Relaxed structures from a DFT study of a single Ir adatom on Ir(111) with Bi in a quarter of its top layer

They can include metastable forms and reference structures, such as a clean host or a free molecule. Learned potentials proposed many of the starting structures, and made any amorphous part.

A clean slab (Bi4Ir60), relaxed in r2SCAN+rVV10 with the first 32 atoms held:
64
Lattice="10.8442 0 0 5.4221 9.3913 0 0 0 22.1" pbc="T T F"
Ir 1.356 0.783 2
Ir 4.067 0.783 2
Ir 6.778 0.783 2
Ir 9.489 0.783 2
Ir 2.711 3.13 2
Ir 5.422 3.13 2
Ir 8.133 3.13 2
Ir 10.844 3.13 2
Ir 4.067 5.478 2
Ir 6.778 5.478 2
Ir 9.489 5.478 2
Ir 12.2 5.478 2
Ir 5.422 7.826 2
Ir 8.133 7.826 2
Ir 10.844 7.826 2
Ir 13.555 7.826 2
Ir 2.711 1.565 4.214
Ir 5.422 1.565 4.214
Ir 8.133 1.565 4.214
Ir 10.844 1.565 4.214
Ir 4.067 3.913 4.214
Ir 6.778 3.913 4.214
Ir 9.489 3.913 4.214
Ir 12.2 3.913 4.214
Ir 5.422 6.261 4.214
Ir 8.133 6.261 4.214
Ir 10.844 6.261 4.214
Ir 13.555 6.261 4.214
Ir 6.778 8.609 4.214
Ir 9.489 8.609 4.214
Ir 12.2 8.609 4.214
Ir 14.911 8.609 4.214
Ir 0.002 0.004 6.385
Ir 2.707 -0.001 6.385
Ir 5.424 0.004 6.385
Ir 8.129 -0.001 6.385
Ir 1.359 2.344 6.385
Ir 4.067 2.348 6.434
Ir 6.781 2.344 6.385
Ir 9.489 2.348 6.434
Ir 2.713 4.7 6.385
Ir 5.418 4.695 6.385
Ir 8.135 4.7 6.385
Ir 10.84 4.695 6.385
Ir 4.069 7.04 6.385
Ir 6.778 7.043 6.434
Ir 9.492 7.04 6.385
Ir 12.2 7.043 6.434
Ir 4.207 0.789 8.558
Ir 9.629 0.789 8.558
Ir 2.647 3.006 8.558
Ir 8.069 3.006 8.558
Ir 5.346 3.248 8.558
Ir 10.768 3.248 8.558
Ir 6.917 5.485 8.558
Ir 12.34 5.485 8.558
Ir 5.358 7.702 8.558
Ir 10.78 7.702 8.558
Ir 8.057 7.944 8.558
Ir 13.479 7.944 8.558
Bi 1.356 0.783 9.686
Bi 6.778 0.783 9.686
Bi 4.067 5.478 9.686
Bi 9.489 5.478 9.686

A clean slab (Bi4Ir60), relaxed in PBEsol with the first 32 atoms held:
64
Lattice="10.834 0 0 5.417 9.3825 0 0 0 22.0792" pbc="T T F"
Ir 1.354 0.782 1.998
Ir 4.063 0.782 1.998
Ir 6.771 0.782 1.998
Ir 9.48 0.782 1.998
Ir 2.709 3.127 1.998
Ir 5.417 3.127 1.998
Ir 8.126 3.127 1.998
Ir 10.834 3.127 1.998
Ir 4.063 5.473 1.998
Ir 6.771 5.473 1.998
Ir 9.48 5.473 1.998
Ir 12.188 5.473 1.998
Ir 5.417 7.819 1.998
Ir 8.126 7.819 1.998
Ir 10.834 7.819 1.998
Ir 13.543 7.819 1.998
Ir 2.709 1.564 4.21
Ir 5.417 1.564 4.21
Ir 8.126 1.564 4.21
Ir 10.834 1.564 4.21
Ir 4.063 3.909 4.21
Ir 6.771 3.909 4.21
Ir 9.48 3.909 4.21
Ir 12.188 3.909 4.21
Ir 5.417 6.255 4.21
Ir 8.126 6.255 4.21
Ir 10.834 6.255 4.21
Ir 13.542 6.255 4.21
Ir 6.771 8.601 4.21
Ir 9.48 8.601 4.21
Ir 12.188 8.601 4.21
Ir 14.897 8.601 4.21
Ir 0.004 0.002 6.382
Ir 2.705 0.003 6.382
Ir 5.421 0.002 6.382
Ir 8.122 0.003 6.382
Ir 1.354 2.341 6.382
Ir 4.063 2.346 6.422
Ir 6.771 2.341 6.382
Ir 9.48 2.346 6.422
Ir 2.713 4.693 6.382
Ir 5.413 4.694 6.382
Ir 8.13 4.693 6.382
Ir 10.83 4.694 6.382
Ir 4.062 7.032 6.382
Ir 6.771 7.037 6.422
Ir 9.479 7.032 6.382
Ir 12.188 7.037 6.422
Ir 4.138 0.79 8.544
Ir 9.555 0.79 8.544
Ir 2.678 3.058 8.544
Ir 8.095 3.058 8.544
Ir 5.372 3.188 8.544
Ir 10.789 3.188 8.544
Ir 6.846 5.482 8.544
Ir 12.263 5.482 8.544
Ir 5.387 7.75 8.544
Ir 10.804 7.75 8.544
Ir 8.081 7.879 8.544
Ir 13.498 7.879 8.544
Bi 1.354 0.782 9.611
Bi 6.771 0.782 9.611
Bi 4.063 5.473 9.611
Bi 9.48 5.473 9.611

A clean slab (Bi4Ir60), relaxed in RPBE with the first 32 atoms held:
64
Lattice="10.9924 0 0 5.4962 9.5197 0 0 0 22.4021" pbc="T T F"
Ir 1.374 0.793 2.027
Ir 4.122 0.793 2.027
Ir 6.87 0.793 2.027
Ir 9.618 0.793 2.027
Ir 2.748 3.173 2.027
Ir 5.496 3.173 2.027
Ir 8.244 3.173 2.027
Ir 10.992 3.173 2.027
Ir 4.122 5.553 2.027
Ir 6.87 5.553 2.027
Ir 9.618 5.553 2.027
Ir 12.366 5.553 2.027
Ir 5.496 7.933 2.027
Ir 8.244 7.933 2.027
Ir 10.992 7.933 2.027
Ir 13.741 7.933 2.027
Ir 2.748 1.587 4.271
Ir 5.496 1.587 4.271
Ir 8.244 1.587 4.271
Ir 10.992 1.587 4.271
Ir 4.122 3.967 4.271
Ir 6.87 3.967 4.271
Ir 9.618 3.967 4.271
Ir 12.367 3.967 4.271
Ir 5.496 6.346 4.271
Ir 8.244 6.346 4.271
Ir 10.992 6.346 4.271
Ir 13.741 6.346 4.271
Ir 6.87 8.726 4.271
Ir 9.618 8.726 4.271
Ir 12.366 8.726 4.271
Ir 15.115 8.726 4.271
Ir 0.002 0.004 6.469
Ir 2.744 -0.001 6.469
Ir 5.498 0.004 6.469
Ir 8.24 -0.001 6.469
Ir 1.377 2.376 6.469
Ir 4.122 2.38 6.522
Ir 6.873 2.376 6.469
Ir 9.618 2.38 6.522
Ir 2.75 4.764 6.469
Ir 5.492 4.759 6.469
Ir 8.246 4.764 6.469
Ir 10.988 4.759 6.469
Ir 4.125 7.136 6.469
Ir 6.87 7.14 6.522
Ir 9.621 7.136 6.469
Ir 12.367 7.14 6.522
Ir 4.253 0.801 8.673
Ir 9.749 0.801 8.673
Ir 2.689 3.057 8.673
Ir 8.186 3.057 8.673
Ir 5.425 3.283 8.673
Ir 10.921 3.283 8.673
Ir 7.001 5.561 8.673
Ir 12.497 5.561 8.673
Ir 5.438 7.816 8.673
Ir 10.934 7.816 8.673
Ir 8.173 8.042 8.673
Ir 13.669 8.042 8.673
Bi 1.374 0.793 9.831
Bi 6.87 0.793 9.831
Bi 4.122 5.553 9.831
Bi 9.618 5.553 9.831
